Relaxed point defects in Ta4Co2N (Fd-3m)

Each is one defect in a periodic cell, named by the atoms that it adds and removes. Nearby atoms may have rearranged, and its site needn't be the most stable one. Unless it was free, the lattice is the bulk crystal's, which may come from another functional.

One N vacancy (Co16N7Ta32, net moment 24.4 μB), relaxed in r2SCAN:
55
Lattice="5.7755 0 5.7755 0 -5.7755 -5.7755 17.3266 17.3266 11.5511" pbc="T T T"
Co 2.389 -3.387 -3.38
Ta 4.328 -3.617 -1.462
Ta 2.159 -1.448 -1.462
Ta 7.218 1.442 -0.718
N 2.895 -2.88 -0.02
N 8.656 2.88 0.02
Co 6.264 -3.344 0.484
Co 2.431 0.489 0.484
Ta 4.333 -1.442 0.718
Ta 7.215 -0.72 1.44
Ta 5.055 1.44 1.44
Ta 9.392 1.448 1.462
Ta 7.223 3.617 1.462
Ta 5.769 -2.887 2.883
Ta 2.889 -0.007 2.883
N 8.663 0 2.888
N 5.776 2.888 2.888
Co 5.292 -0.484 3.344
Co 9.162 3.387 3.38
Co 11.066 5.29 3.374
Ta 7.23 1.454 3.618
Ta 12.993 7.217 3.61
Ta 10.111 0.72 4.335
Ta 6.496 4.336 4.335
Co 11.063 3.344 5.291
Co 9.12 5.287 5.291
Ta 5.781 0.006 5.77
Ta 8.663 2.888 5.776
Ta 11.545 5.77 5.781
Ta 14.439 8.663 5.776
Co 13.95 6.257 6.262
Co 12.032 8.174 6.262
Ta 16.605 7.221 7.22
Ta 12.997 10.829 7.22
Ta 10.097 4.321 7.933
Ta 15.885 10.109 7.941
Co 12.035 6.259 8.207
Co 13.96 8.184 8.178
Co 17.812 12.036 8.177
Ta 14.438 5.782 8.668
Ta 11.558 8.662 8.668
N 17.327 8.663 8.663
N 14.439 11.551 8.663
Ta 15.878 7.942 10.116
Ta 13.718 10.102 10.116
Ta 18.049 10.106 10.106
Ta 15.881 12.273 10.106
Ta 18.769 12.994 10.824
Co 20.704 11.07 11.064
Co 16.846 14.928 11.064
N 17.327 11.551 11.551
Ta 15.884 10.108 12.278
Ta 20.935 13 12.986
Ta 18.775 15.16 12.986
Co 20.693 14.918 14.924
